Relaxed structures from a DFT study of an O vacancy in a stack of amorphous HfO2 between TaN(001) electrodes with 4.8 more O per nm²

They can include metastable forms and reference structures, such as a clean host or a free molecule. Learned potentials proposed many of the starting structures, and made any amorphous part.

A periodic cell (Hf57N65O125Ta65, net moment 0.9 μB), relaxed in r2SCAN:
312
Lattice="11.2093 0 0 0 11.2093 0 -0.2153 0.2225 28.7962" pbc="T T T"
Ta 10.792 0.16 0.038
Ta 3.64 1.176 0.032
N 5.84 1.379 0.069
Ta 7.888 1.932 0.084
Ta 1.092 2.792 0.113
Ta 5.516 3.671 0.076
Ta 9.735 4.308 0.14
N 5.122 5.791 0.131
Ta 7.283 6.298 0.101
Ta 2.014 9.796 0.076
N 4.163 10.217 0.116
N 8.363 10.843 0.107
N 3.296 3.29 0.16
N 0.632 4.926 0.234
N 6.874 8.376 0.208
N 11.073 9.246 0.194
N 9.369 6.633 0.268
N 2.36 7.669 0.255
N 2.896 5.465 1.539
Ta 1.648 0.608 2.046
N 6.241 10.43 2.031
N 3.741 1.319 2.138
Ta 10.291 2.426 2.094
Ta 7.672 3.975 2.059
N 0.262 7.097 2.071
N 4.604 8.027 2.099
N 9.005 8.819 2.093
N 10.601 0.182 2.309
Ta 5.927 1.4 2.316
N 8.144 1.801 2.259
Ta 3.229 3.509 2.308
N 5.468 3.624 2.289
N 7.099 6.116 2.292
Ta 6.852 8.352 2.348
N 2.079 9.585 2.258
Ta 4.115 10.299 2.279
Ta 8.339 10.821 2.277
N 1.198 2.819 2.385
N 9.851 4.558 2.441
Ta 0.899 5.041 2.359
Ta 4.884 5.796 2.37
Ta 9.272 6.71 2.397
Ta 2.463 7.373 2.368
Ta 11.159 9.242 2.404
N 1.67 0.726 4.248
Ta 3.786 0.956 4.262
N 10.115 2.255 4.309
N 7.558 4.046 4.325
Ta 0.325 7.186 4.329
Ta 4.568 7.847 4.325
Ta 7.918 1.829 4.412
Ta 7.305 6.322 4.439
Ta 8.823 8.727 4.402
Ta 1.877 9.768 4.442
Ta 6.355 10.669 4.351
N 8.601 10.933 4.428
N 3.219 3.142 4.528
Ta 5.307 3.784 4.476
Ta 2.888 5.398 4.505
N 4.153 10.043 4.544
Ta 10.793 0.188 4.551
N 5.773 1.628 4.588
Ta 1.056 2.795 4.612
N 0.687 5.014 4.596
N 9.491 6.615 4.626
N 2.432 7.629 4.61
N 6.64 8.478 4.621
Ta 9.76 4.46 4.668
N 5.117 5.863 4.676
N 10.938 9.232 4.687
N 3.601 1.021 6.503
N 6.277 10.679 6.537
Ta 1.482 0.723 6.566
N 7.966 1.858 6.588
Ta 10.153 2.52 6.577
N 5.623 3.778 6.645
Ta 7.81 4.074 6.582
N 4.539 7.997 6.594
N 2.062 9.816 6.624
Ta 8.398 10.831 6.609
N 10.494 0.264 6.733
Ta 3.425 3.204 6.74
N 2.82 5.436 6.707
N 7.163 6.262 6.655
N 0.332 7.079 6.739
N 8.883 8.826 6.656
Ta 5.684 1.606 6.799
Ta 0.721 4.827 6.759
Ta 9.311 6.825 6.809
Ta 2.441 7.697 6.837
N 1.176 2.802 6.901
Ta 6.637 8.45 6.858
Ta 11.123 9.267 6.931
Ta 4.221 10.157 6.879
N 9.849 4.688 7.03
Ta 4.957 5.832 6.968
N 1.584 0.673 8.72
Ta 8.09 2.174 8.744
N 10.148 2.393 8.692
N 8.448 10.947 8.743
Ta 3.821 1.086 8.82
N 7.674 4.199 8.783
Ta 6.344 10.459 8.798
Ta 10.549 0.084 8.851
N 3.164 3.145 8.905
Ta 5.34 3.76 8.882
Ta 7.326 6.294 8.88
Ta 4.593 7.968 8.924
Ta 1.878 9.714 8.921
N 5.993 1.553 8.976
N 0.751 4.945 8.972
Ta 2.968 5.285 8.973
N 9.372 6.826 8.961
Ta 0.279 7.298 8.999
N 2.468 7.482 8.962
N 6.941 8.423 9.057
N 4.067 10.094 9.092
N 5.107 5.885 9.209
N 10.837 9.275 9.19
Ta 9.86 4.559 9.35
Ta 0.854 2.584 9.453
Ta 8.813 8.961 9.856
O 11.017 0.89 10.591
O 8.023 2.209 10.745
O 6.149 10.636 10.789
O 4.053 1.063 10.925
O 10.831 3.474 10.914
O 5.266 3.643 10.9
O 7.162 5.942 10.863
O 3.026 5.104 11.002
O 0.718 7.133 11.038
O 2.128 9.842 11.041
O 1.779 2.257 11.123
O 9.774 5.494 11.085
O 4.661 7.963 11.061
O 9.041 10.334 11.188
Hf 6.115 1.412 11.321
Hf 5.216 5.936 11.429
O 8.47 8.029 11.515
Hf 4.216 10.002 11.581
Hf 0.671 5.218 11.95
Hf 3.454 3.023 12
Hf 0.819 0.727 12.305
Hf 8.968 2.575 12.517
Hf 8.573 6.214 12.51
Hf 1.324 8.465 12.534
O 0.109 10.071 12.737
O 7.492 1.229 12.9
O 7.926 4.241 12.946
Hf 9.279 9.467 12.937
O 5.134 2.411 13.012
O 5.212 10.976 13.033
O 2.023 4.055 13.104
O 6.402 6.443 13.11
O 10.301 7.716 13.198
O 2.511 1.244 13.301
O 10.629 1.711 13.327
O 3.18 9.089 13.264
O 1.589 6.51 13.376
O 10.569 5.171 13.499
O 7.659 8.842 14.171
Hf 5.942 1.082 14.286
O 9.329 10.777 14.49
Hf 2.912 5.163 14.609
O 4.199 6.815 14.606
O 8.671 2.626 14.699
O 8.473 6.164 14.798
Hf 6.266 7.452 14.817
O 1.167 8.497 14.825
Hf 11.028 6.656 14.857
Hf 7.478 4.242 14.97
O 3.28 3.171 15.145
O 0.664 0.31 15.223
Hf 2.49 1.194 15.304
Hf 3.255 8.48 15.33
Hf 10.015 1.311 15.438
O 4.393 0.643 15.573
O 5.158 9.12 15.647
O 6.98 11.303 15.741
O 6.103 2.951 15.766
O 1.587 6.059 15.866
O 10 8.288 15.869
Hf 8.275 9.731 15.981
O 6.307 5.802 16.079
O -0.035 2.773 16.248
Hf 0.36 9.716 16.212
O 2.552 10.16 16.509
O 10.491 5.66 16.734
O 7.342 8.002 16.674
O 3.736 5.055 16.778
Hf 4.332 3.139 16.935
O 8.372 4.258 16.862
Hf 8.578 6.399 16.925
O 9.869 10.744 16.882
Hf 5.417 10.696 17.023
O 2.68 1.917 17.223
O 3.506 7.553 17.213
O 9.003 1.764 17.471
Hf 10.375 3.8 17.652
O 5.432 1.511 17.823
Hf 2.1 6.131 17.881
Hf 5.243 6.317 17.859
O 0.839 8.765 17.926
O 7.165 10.124 17.9
O 0.801 0.397 18.118
Hf 7.251 2.688 18.09
O 5.736 4.178 18.353
O 1.235 4.262 18.38
O 9.411 7.512 18.412
O 7.306 6.227 18.666
Hf 2.284 10.22 18.725
Hf 10.076 0.353 18.786
O 4.435 10.548 18.814
Hf 1.699 2.228 18.93
O 5.582 8.016 19.119
Hf 7.615 8.463 19.101
O 10.88 2.366 19.169
O 3.647 3.018 19.216
O 3.733 5.846 19.174
O 8.523 3.654 19.352
O 0.976 6.707 19.538
O 9.319 9.781 19.468
Hf 10.846 8.321 19.617
Hf 4.701 1.26 19.82
O 6.784 1.584 19.801
O 2.659 0.747 19.966
O 0.661 10.059 20.102
O 2.876 8.936 20.169
O 9.165 1.112 20.437
Hf 4.503 4.429 20.409
O 10.297 4.975 20.389
Hf 8.205 5.381 20.419
O 8.433 7.354 20.778
Hf 4.804 9.04 20.789
Hf 10.015 2.889 21.006
O 7.011 9.429 20.962
Hf 1.071 5.367 21.116
O 6.322 4.874 21.22
Hf 7.481 0.315 21.302
O 0.967 3.185 21.318
O 5.297 11.233 21.352
O 4.855 2.675 21.511
O 3.074 4.985 21.668
O 10.859 8.373 21.745
O 4.779 7.389 21.838
Hf 1.647 9.492 21.887
O 8.546 4.103 22.122
O 1.874 7.202 22.159
Hf 8.568 8.55 22.441
O 3.557 9.901 22.405
O 8.909 10.564 22.45
O 0.804 11.201 22.615
O 7.197 1.654 22.705
O 10.347 1.895 22.695
O 0.118 5.346 22.837
Hf 6.31 3.476 22.852
Hf 3.695 6.417 23.154
O 9.319 6.829 23.182
Hf 4.432 0.277 23.303
Hf 1.029 2.311 23.315
Hf 0.234 7.361 23.561
Hf 9.425 4.838 23.834
Hf 10.36 11.024 23.779
O 2.789 1.312 23.885
O 4.806 4.719 23.861
O 6.232 10.827 23.993
O 7.34 8.344 24.059
O 1.418 9.024 24.054
O 9.971 8.983 24.24
O 5.262 2.124 24.337
O 2.111 3.758 24.348
O 4.501 7.919 24.533
O 7.562 3.391 24.566
O 10.763 3.507 24.649
O 2.094 6.59 24.625
O 9.043 0.954 24.828
O 7.956 5.723 24.847
O 0.484 1.076 25.008
Hf 7.109 1.312 25.049
O 3.797 10.405 25.027
O 10.6 6.221 25.134
Hf 6.01 9.302 25.311
Hf 3.923 3.448 25.376
Hf 8.799 7.525 25.415
Hf 2.805 8.393 25.512
Hf 0.961 4.886 25.68
Hf 2.279 0.384 25.767
Hf 10.071 2.233 26.305
Hf 7.41 4.484 26.394
O 7.849 9.068 26.502
O 6.293 11.207 26.522
O 2.854 4.745 26.567
O 3.404 1.74 26.653
O 7.845 2.246 26.796
O 5.409 3.88 26.759
O 9.428 4.337 26.807
O 1.933 9.85 26.8
O 0.656 3.205 26.897
O 10.299 0.326 26.977
O 7.26 6.511 26.957
O 10.017 8.045 27.046
O 1.028 6.567 27.071
O 3.525 7.244 27.062
O 5.113 9.097 27.116
Ta 2.619 5.868 28.261
Ta 8.7 9.014 28.335
Ta 6.024 10.605 28.367
N 1.384 0.936 28.509
N 7.382 4.339 28.622
Ta -0.029 7.347 28.574
N 9.865 2.413 28.656
Ta 4.372 8.11 28.702

A periodic cell (Hf57N65O125Ta65), relaxed in r2SCAN:
312
Lattice="11.2093 0 0 0 11.2093 0 -0.2153 0.2225 28.7962" pbc="T T T"
Ta 10.841 0.149 0.047
Ta 3.68 1.121 0.016
N 5.903 1.396 0.082
Ta 7.961 1.886 0.072
Ta 1.181 2.799 0.087
N 3.325 3.298 0.119
Ta 5.415 3.769 0.051
Ta 9.796 4.34 0.137
N 5.168 5.821 0.093
Ta 2.072 9.819 0.073
N 4.218 10.209 0.116
N 8.434 10.853 0.08
N 0.711 4.947 0.221
Ta 7.43 6.183 0.157
N 6.994 8.333 0.221
N 11.138 9.243 0.198
N 9.462 6.656 0.26
N 2.426 7.689 0.254
N 2.949 5.465 1.531
Ta 1.696 0.632 2.022
N 6.289 10.459 2
N 3.798 1.311 2.137
Ta 10.297 2.474 2.093
Ta 7.827 4.089 2.074
N 0.343 7.115 2.099
N 4.695 8.018 2.126
N 9.11 8.82 2.113
N 8.157 1.852 2.217
N 5.597 3.62 2.167
N 10.643 0.216 2.292
Ta 5.984 1.385 2.306
Ta 3.324 3.482 2.312
Ta 4.941 5.784 2.326
Ta 6.977 8.451 2.326
N 2.132 9.599 2.27
Ta 4.149 10.309 2.3
Ta 8.422 10.828 2.283
N 1.247 2.825 2.363
Ta 0.981 5.041 2.35
N 7.148 6.221 2.356
Ta 9.355 6.69 2.394
Ta 2.535 7.385 2.366
Ta 0.02 9.269 2.404
N 9.98 4.598 2.478
N 1.747 0.777 4.228
Ta 3.863 1.024 4.305
N 10.174 2.268 4.301
Ta 5.387 3.776 4.314
N 7.642 4.071 4.33
Ta 0.43 7.168 4.342
Ta 4.576 7.831 4.339
Ta 6.401 10.683 4.34
Ta 7.986 1.828 4.386
Ta 8.912 8.719 4.405
N 8.677 10.928 4.434
Ta 10.874 0.194 4.527
Ta 2.934 5.416 4.475
Ta 7.414 6.341 4.491
N 6.67 8.468 4.503
Ta 1.942 9.84 4.456
N 4.22 10.067 4.537
N 5.867 1.646 4.591
Ta 1.112 2.792 4.606
N 3.293 3.206 4.63
N 0.762 5.003 4.614
N 5.199 5.849 4.584
N 9.602 6.622 4.624
N 2.475 7.684 4.605
Ta 9.842 4.473 4.677
N 11.039 9.224 4.691
Ta 1.593 0.719 6.545
N 5.633 3.782 6.509
N 6.296 10.69 6.537
N 3.726 1.064 6.575
N 8.052 1.848 6.562
Ta 10.221 2.533 6.58
Ta 7.873 4.061 6.585
N 2.837 5.474 6.648
N 7.196 6.229 6.642
N 4.784 7.909 6.552
Ta 8.433 10.838 6.614
N 10.581 0.261 6.686
Ta 6.873 8.473 6.723
N 9.034 8.836 6.662
N 2.095 9.761 6.689
Ta 5.809 1.681 6.831
Ta 0.805 4.843 6.811
Ta 9.353 6.795 6.793
N 0.403 7.094 6.779
Ta 2.631 7.643 6.832
Ta 4.25 10.026 6.818
N 1.247 2.802 6.88
Ta 3.405 3.315 6.875
Ta 4.962 5.761 6.886
Ta -0.035 9.254 6.945
N 9.915 4.689 7.049
N 1.636 0.688 8.726
Ta 8.095 2.126 8.747
N 10.187 2.399 8.687
N 8.5 10.983 8.744
Ta 10.638 0.096 8.797
Ta 3.883 1.153 8.829
Ta 5.572 3.634 8.829
N 7.745 4.209 8.787
Ta 7.418 6.342 8.805
Ta 4.633 8.132 8.808
Ta 6.361 10.461 8.782
Ta 3.023 5.262 8.903
N 6.045 1.454 9.018
N 0.812 4.94 9.015
N 5.167 5.91 9.02
N 9.453 6.803 8.953
Ta 0.336 7.307 8.994
N 2.506 7.565 8.95
N 6.943 8.415 8.951
Ta 1.852 9.749 8.966
N 4.054 10.219 9.021
N 3.19 3.141 9.127
N 10.819 9.267 9.228
Ta 9.901 4.561 9.338
Ta 0.872 2.541 9.541
Ta 8.792 9.107 9.852
O 11.035 0.882 10.567
O 8.098 2.141 10.763
O 5.487 3.463 10.823
O 7.197 5.992 10.788
O 6.127 10.62 10.784
O 4.052 1.061 10.916
O 10.832 3.476 10.955
O 3.467 5.209 11.038
O 4.705 8.131 10.974
O 9.735 5.479 11.122
O 0.754 7.086 11.064
O 2.096 9.857 11.053
O 1.755 2.175 11.246
Hf 5.258 6.221 11.238
O 8.987 10.403 11.242
Hf 6.133 1.42 11.326
O 8.393 8.093 11.485
Hf 4.182 10.109 11.591
Hf 3.508 3.13 11.657
Hf 0.533 5.216 12.032
Hf 0.74 0.664 12.348
Hf 8.943 2.678 12.527
Hf 8.472 6.265 12.466
Hf 1.318 8.442 12.542
O 0.041 9.987 12.749
O 2.184 4.144 12.943
O 7.833 4.307 12.949
Hf 9.214 9.434 12.941
O 7.36 1.459 12.981
O 4.864 2.566 13.03
O 6.272 6.502 13.039
O 5.173 11.107 13.011
O 10.174 7.613 13.165
O 3.179 9.01 13.245
O 10.556 1.702 13.341
O 2.387 0.85 13.429
O 1.46 6.487 13.448
O 10.518 5.058 13.588
O 7.566 8.824 14.144
Hf 5.764 1.255 14.303
O 9.181 10.811 14.443
O 4.077 6.722 14.59
O 8.661 2.722 14.722
Hf 2.769 5.148 14.687
O 8.344 6.189 14.79
Hf 6.188 7.446 14.804
O 1.103 8.491 14.827
Hf 10.928 6.653 14.867
Hf 7.416 4.261 14.977
O 3.016 3.151 15.244
O 0.504 0.271 15.309
Hf 3.178 8.47 15.332
Hf 2.323 1.166 15.367
Hf 9.906 1.3 15.425
O 4.283 0.721 15.621
O 5.078 9.112 15.613
O 6.841 0.134 15.676
O 5.952 3.026 15.71
O 9.915 8.312 15.795
O 1.474 6.032 15.916
Hf 8.14 9.775 15.94
O 6.219 5.826 16.095
O -0.085 2.75 16.225
Hf 0.251 9.672 16.243
O 2.478 10.153 16.502
O 10.38 5.671 16.713
O 7.256 8.025 16.651
O 3.659 5.04 16.799
O 8.279 4.274 16.888
Hf 8.476 6.417 16.932
O 9.744 10.731 16.865
Hf 4.193 3.106 16.973
Hf 5.315 10.728 16.989
O 3.455 7.538 17.196
O 2.606 1.829 17.346
O 8.908 1.792 17.45
Hf 10.325 3.796 17.605
O 5.39 1.547 17.828
Hf 2.031 6.142 17.925
Hf 5.174 6.319 17.875
O 0.779 8.733 17.937
O 7.083 10.155 17.863
Hf 7.175 2.731 18.137
O 0.689 0.369 18.213
O 9.342 7.601 18.327
O 5.658 4.195 18.382
O 1.168 4.27 18.378
Hf 9.946 0.4 18.746
O 7.263 6.248 18.69
Hf 2.22 10.212 18.746
O 4.365 10.581 18.786
Hf 1.618 2.221 19.043
O 10.785 2.397 19.14
O 5.534 8.028 19.112
Hf 7.564 8.502 19.077
O 3.662 5.856 19.197
O 3.583 3.022 19.253
O 8.442 3.676 19.396
O 9.257 9.829 19.479
O 0.897 6.713 19.565
Hf 10.742 8.316 19.662
Hf 4.648 1.252 19.828
O 6.742 1.555 19.804
O 2.605 0.725 20.031
O 0.655 9.96 20.14
O 2.879 8.927 20.163
Hf 4.477 4.435 20.427
O 10.253 4.978 20.425
O 9.118 1.125 20.452
Hf 8.182 5.406 20.455
O 8.524 7.401 20.712
Hf 4.781 9.015 20.815
Hf 9.969 2.894 21.009
O 6.978 9.398 20.974
Hf 1.047 5.356 21.123
O 0.959 3.151 21.249
O 6.297 4.898 21.24
Hf 7.452 0.293 21.313
O 5.263 11.222 21.355
O 4.854 2.684 21.506
O 3.041 4.97 21.687
O 4.76 7.352 21.836
O 10.817 8.371 21.785
Hf 1.635 9.451 21.897
O 8.501 4.084 22.136
O 1.842 7.197 22.157
O 3.547 9.86 22.429
Hf 8.554 8.525 22.457
O 8.893 10.542 22.459
O 0.782 11.178 22.614
O 7.187 1.636 22.706
O 10.339 1.91 22.687
Hf 6.309 3.466 22.856
O 0.118 5.304 22.851
O 9.289 6.769 23.143
Hf 3.685 6.393 23.172
Hf 4.419 0.245 23.318
Hf 1.016 2.282 23.314
Hf 0.2 7.338 23.565
Hf 9.407 4.801 23.844
Hf 10.359 10.968 23.79
O 2.783 1.284 23.889
O 4.802 4.705 23.857
O 6.229 10.8 23.987
O 7.317 8.295 24.068
O 1.371 9.008 24.072
O 9.934 8.937 24.238
O 5.263 2.105 24.334
O 2.11 3.732 24.336
O 4.476 7.9 24.534
O 7.57 3.35 24.576
O 2.074 6.567 24.609
O 10.77 3.483 24.656
O 9.054 0.916 24.823
O 7.917 5.681 24.825
O 0.486 1.059 25
Hf 7.118 1.279 25.041
O 3.793 10.38 25.046
O 10.572 6.197 25.134
Hf 6.004 9.282 25.318
Hf 3.921 3.428 25.369
Hf 8.771 7.472 25.447
Hf 2.775 8.367 25.515
Hf 0.968 4.876 25.667
Hf 2.278 0.374 25.784
Hf 10.092 2.208 26.304
Hf 7.428 4.446 26.401
O 2.861 4.746 26.536
O 7.86 9.059 26.474
O 6.302 11.192 26.52
O 3.43 1.726 26.645
O 7.885 2.198 26.792
O 5.411 3.89 26.752
O 9.442 4.31 26.805
O 1.94 9.836 26.806
O 0.691 3.197 26.888
O 10.329 0.31 26.979
O 7.401 6.46 26.977
O 1.051 6.603 27.043
O 3.544 7.24 27.043
O 10.045 8.069 27.031
O 5.181 9.06 27.15
Ta 2.639 5.872 28.249
Ta 8.717 9.052 28.302
Ta 6.088 10.594 28.387
N 1.412 0.942 28.48
N 7.37 4.214 28.644
Ta 0.01 7.37 28.554
N 9.926 2.415 28.656
Ta 4.395 8.087 28.707

A periodic cell (Hf57N65O126Ta65), relaxed in r2SCAN:
313
Lattice="11.2093 0 0 0 11.2093 0 -0.2153 0.2225 28.7962" pbc="T T T"
Ta 10.806 0.136 0.045
Ta 3.654 1.094 0.01
Ta 5.392 3.749 0.042
N 5.889 1.37 0.088
Ta 7.931 1.902 0.07
Ta 1.212 2.797 0.079
N 3.307 3.284 0.102
N 5.139 5.807 0.104
Ta 7.378 6.177 0.131
Ta 2.051 9.807 0.059
N 4.206 10.191 0.124
N 8.411 10.835 0.094
Ta 9.75 4.335 0.158
N 0.67 4.922 0.232
N 6.944 8.321 0.227
N 11.115 9.233 0.193
N 9.418 6.642 0.269
N 2.404 7.678 0.258
N 2.926 5.451 1.53
Ta 1.671 0.609 2.011
N 6.264 10.441 2.03
N 3.772 1.288 2.133
Ta 10.224 2.471 2.138
Ta 7.785 4.051 2.075
N 0.307 7.093 2.084
N 4.663 7.997 2.132
N 9.075 8.795 2.104
N 8.118 1.809 2.212
N 5.551 3.599 2.172
N 10.622 0.195 2.3
Ta 5.952 1.366 2.32
N 1.194 2.796 2.325
Ta 3.283 3.468 2.307
Ta 0.951 5.026 2.346
Ta 4.91 5.765 2.344
N 7.13 6.19 2.35
Ta 6.93 8.425 2.342
N 2.099 9.582 2.272
Ta 4.116 10.276 2.309
Ta 8.396 10.788 2.287
Ta 9.327 6.684 2.406
Ta 2.5 7.365 2.369
Ta -0.009 9.249 2.402
N 9.931 4.593 2.485
N 1.702 0.737 4.215
Ta 3.82 0.968 4.302
N 10.122 2.239 4.324
Ta 5.348 3.749 4.324
N 7.592 4.039 4.329
Ta 0.386 7.15 4.337
Ta 7.932 1.805 4.391
Ta 4.534 7.799 4.352
Ta 8.859 8.689 4.401
Ta 6.361 10.655 4.363
N 8.632 10.9 4.435
Ta 10.824 0.166 4.539
Ta 2.904 5.386 4.515
Ta 7.373 6.305 4.516
N 6.631 8.433 4.543
Ta 1.897 9.81 4.473
N 5.81 1.614 4.603
Ta 1.061 2.742 4.562
N 3.248 3.15 4.571
N 0.71 4.965 4.561
N 5.167 5.82 4.605
N 9.564 6.601 4.625
N 2.433 7.653 4.598
N 4.176 10.026 4.555
Ta 9.787 4.457 4.685
N 10.98 9.201 4.686
Ta 1.534 0.685 6.534
N 5.603 3.734 6.532
N 3.657 1.007 6.565
N 7.984 1.822 6.573
Ta 10.157 2.507 6.594
Ta 7.799 4.023 6.591
N 4.692 7.873 6.584
N 6.241 10.671 6.552
Ta 8.381 10.825 6.619
N 10.526 0.242 6.732
Ta 0.679 4.805 6.725
N 2.782 5.426 6.686
N 7.149 6.212 6.685
N 0.337 7.06 6.742
N 8.938 8.815 6.66
N 2.047 9.724 6.69
Ta 5.721 1.627 6.844
N 1.192 2.777 6.806
Ta 3.395 3.265 6.809
Ta 9.285 6.785 6.786
Ta 2.563 7.596 6.823
Ta 6.757 8.455 6.772
Ta 4.943 5.723 6.917
Ta 11.118 9.237 6.938
Ta 4.205 9.992 6.858
N 9.81 4.671 7.042
N 1.584 0.641 8.712
N 10.138 2.377 8.694
N 8.446 10.941 8.739
Ta 8.029 2.127 8.759
N 7.651 4.175 8.784
Ta 6.332 10.418 8.792
Ta 10.556 0.07 8.861
Ta 3.817 1.091 8.867
Ta 5.406 3.674 8.87
N 0.697 4.923 8.908
Ta 7.265 6.281 8.889
N 9.332 6.801 8.93
N 2.43 7.503 8.931
Ta 4.564 8.003 8.892
N 5.978 1.469 9.037
N 3.089 3.078 8.952
Ta 2.822 5.166 8.954
Ta 0.287 7.305 8.99
N 6.878 8.374 9.004
Ta 1.838 9.711 8.961
N 4.967 5.829 9.135
N 4.045 10.13 9.06
N 10.8 9.251 9.205
Ta 9.854 4.546 9.356
Ta 0.888 2.522 9.516
Ta 8.772 8.974 9.843
O 11.076 0.893 10.598
O 7.988 2.219 10.764
O 7.124 5.922 10.847
O 6.147 10.549 10.794
O 4.037 0.975 10.942
O 10.872 3.493 10.89
O 5.193 3.654 10.864
O 2.741 5.009 10.947
O 0.675 7.14 11.021
O 4.618 7.924 11.023
O 2.13 9.756 11.001
O 9.722 5.461 11.077
O 1.81 2.255 11.181
O 9.049 10.351 11.159
Hf 6.089 1.33 11.331
Hf 5.207 5.902 11.503
O 8.468 8.043 11.503
Hf 4.206 9.957 11.59
Hf 0.675 5.214 11.953
Hf 3.448 3.097 12.174
Hf 0.79 0.818 12.395
Hf 8.572 6.239 12.531
Hf 1.294 8.481 12.527
Hf 8.875 2.592 12.557
O 0.118 10.135 12.708
O 7.504 1.153 12.901
Hf 9.276 9.515 12.93
O 5.185 2.342 12.987
O 7.856 4.282 12.973
O 4.328 4.877 13.049
O 5.229 10.921 13.045
O 6.44 6.606 13.067
O 1.859 4.028 13.194
O 10.315 7.789 13.202
O 10.568 1.795 13.345
O 3.157 9.115 13.259
O 2.521 1.272 13.354
O 1.594 6.54 13.359
O 10.506 5.258 13.497
O 7.662 8.916 14.182
Hf 5.939 1.037 14.292
Hf 2.977 5.18 14.548
O 9.373 10.791 14.508
O 8.587 2.633 14.715
O 4.229 6.931 14.676
O 8.422 6.216 14.801
Hf 6.261 7.509 14.821
O 1.157 8.558 14.811
Hf 11.056 6.694 14.86
Hf 7.426 4.283 14.999
O 3.298 3.172 15.146
O 0.637 0.372 15.206
Hf 3.244 8.523 15.349
Hf 2.489 1.194 15.359
Hf 9.973 1.361 15.463
O 4.407 0.658 15.599
O 5.151 9.189 15.682
O 7.013 0.141 15.777
O 6.096 2.983 15.832
O 1.618 6.168 15.858
O 9.995 8.305 15.883
Hf 8.285 9.757 15.989
O 6.285 5.839 16.082
Hf 0.344 9.766 16.194
O -0.075 2.817 16.254
O 2.512 10.243 16.504
O 10.499 5.695 16.729
O 7.335 8.042 16.688
O 3.729 5.1 16.773
O 8.368 4.303 16.864
Hf 8.586 6.444 16.913
O 9.865 10.782 16.895
Hf 4.311 3.182 16.95
Hf 5.439 10.73 17.058
O 2.659 1.966 17.248
O 3.494 7.625 17.258
O 8.983 1.794 17.478
Hf 10.363 3.848 17.668
O 5.408 1.549 17.847
Hf 2.097 6.173 17.855
Hf 5.232 6.366 17.857
O 0.822 8.823 17.919
O 7.182 10.16 17.931
O 0.794 0.445 18.144
Hf 7.23 2.718 18.08
O 5.724 4.22 18.38
O 1.228 4.301 18.406
O 9.413 7.549 18.413
O 7.309 6.262 18.663
Hf 2.274 10.255 18.727
Hf 10.067 0.388 18.791
O 4.429 10.573 18.828
Hf 1.685 2.267 18.971
O 5.587 8.049 19.125
Hf 7.622 8.489 19.108
O 10.862 2.401 19.166
O 3.637 3.049 19.238
O 3.732 5.882 19.174
O 8.512 3.68 19.345
O 0.972 6.746 19.529
O 9.318 9.814 19.489
Hf 10.848 8.355 19.611
Hf 4.695 1.292 19.837
O 6.787 1.597 19.8
O 2.658 0.772 19.983
O 0.665 10.087 20.113
O 2.873 8.966 20.173
O 9.167 1.139 20.449
Hf 4.517 4.468 20.394
O 10.295 4.994 20.376
Hf 8.197 5.405 20.408
O 8.44 7.373 20.782
Hf 4.802 9.062 20.786
Hf 10.011 2.913 21.002
O 7.011 9.443 20.979
Hf 1.077 5.383 21.081
O 6.331 4.905 21.23
Hf 7.486 0.326 21.294
O 0.98 3.186 21.288
O 5.296 11.251 21.361
O 4.876 2.706 21.51
O 3.074 5 21.659
O 10.862 8.398 21.748
O 4.775 7.4 21.827
Hf 1.651 9.507 21.882
O 8.542 4.112 22.117
O 1.875 7.218 22.149
Hf 8.57 8.563 22.444
O 3.561 9.905 22.417
O 8.919 10.577 22.452
O 0.819 11.232 22.618
O 7.204 1.655 22.708
O 10.354 1.928 22.695
Hf 6.321 3.485 22.843
O 0.126 5.349 22.813
Hf 3.697 6.42 23.135
O 9.329 6.835 23.182
Hf 4.445 0.272 23.312
Hf 1.04 2.302 23.294
Hf 0.237 7.367 23.545
Hf 9.443 4.838 23.816
Hf 10.373 11.017 23.78
O 2.809 1.317 23.897
O 4.811 4.715 23.854
O 6.246 10.819 23.996
O 7.343 8.329 24.059
O 1.412 9.037 24.052
O 9.972 8.986 24.244
O 5.276 2.118 24.339
O 2.117 3.757 24.328
O 4.506 7.916 24.53
O 7.57 3.37 24.574
O 2.094 6.593 24.608
O 10.774 3.518 24.66
O 9.064 0.953 24.82
O 7.965 5.701 24.834
O 0.495 1.084 25.01
Hf 7.125 1.297 25.036
O 3.81 10.395 25.037
O 10.612 6.218 25.127
Hf 3.925 3.439 25.347
Hf 6.015 9.289 25.309
Hf 8.811 7.505 25.41
Hf 2.804 8.389 25.497
Hf 0.981 4.896 25.661
Hf 2.287 0.379 25.766
Hf 10.092 2.234 26.298
Hf 7.427 4.457 26.386
O 2.87 4.754 26.536
O 7.859 9.047 26.485
O 6.311 11.196 26.526
O 3.422 1.723 26.652
O 7.887 2.208 26.798
O 5.407 3.884 26.754
O 9.43 4.314 26.832
O 1.94 9.84 26.795
O 0.686 3.21 26.898
O 10.302 0.338 26.981
O 7.334 6.459 26.975
O 3.538 7.252 27.048
O 10.032 8.043 27.042
O 1.044 6.581 27.063
O 5.165 9.071 27.137
Ta 2.633 5.874 28.248
Ta 8.696 9.015 28.316
Ta 6.079 10.592 28.376
N 1.376 0.933 28.484
N 7.337 4.217 28.641
Ta -0.009 7.349 28.567
N 9.924 2.416 28.709
Ta 4.387 8.097 28.699
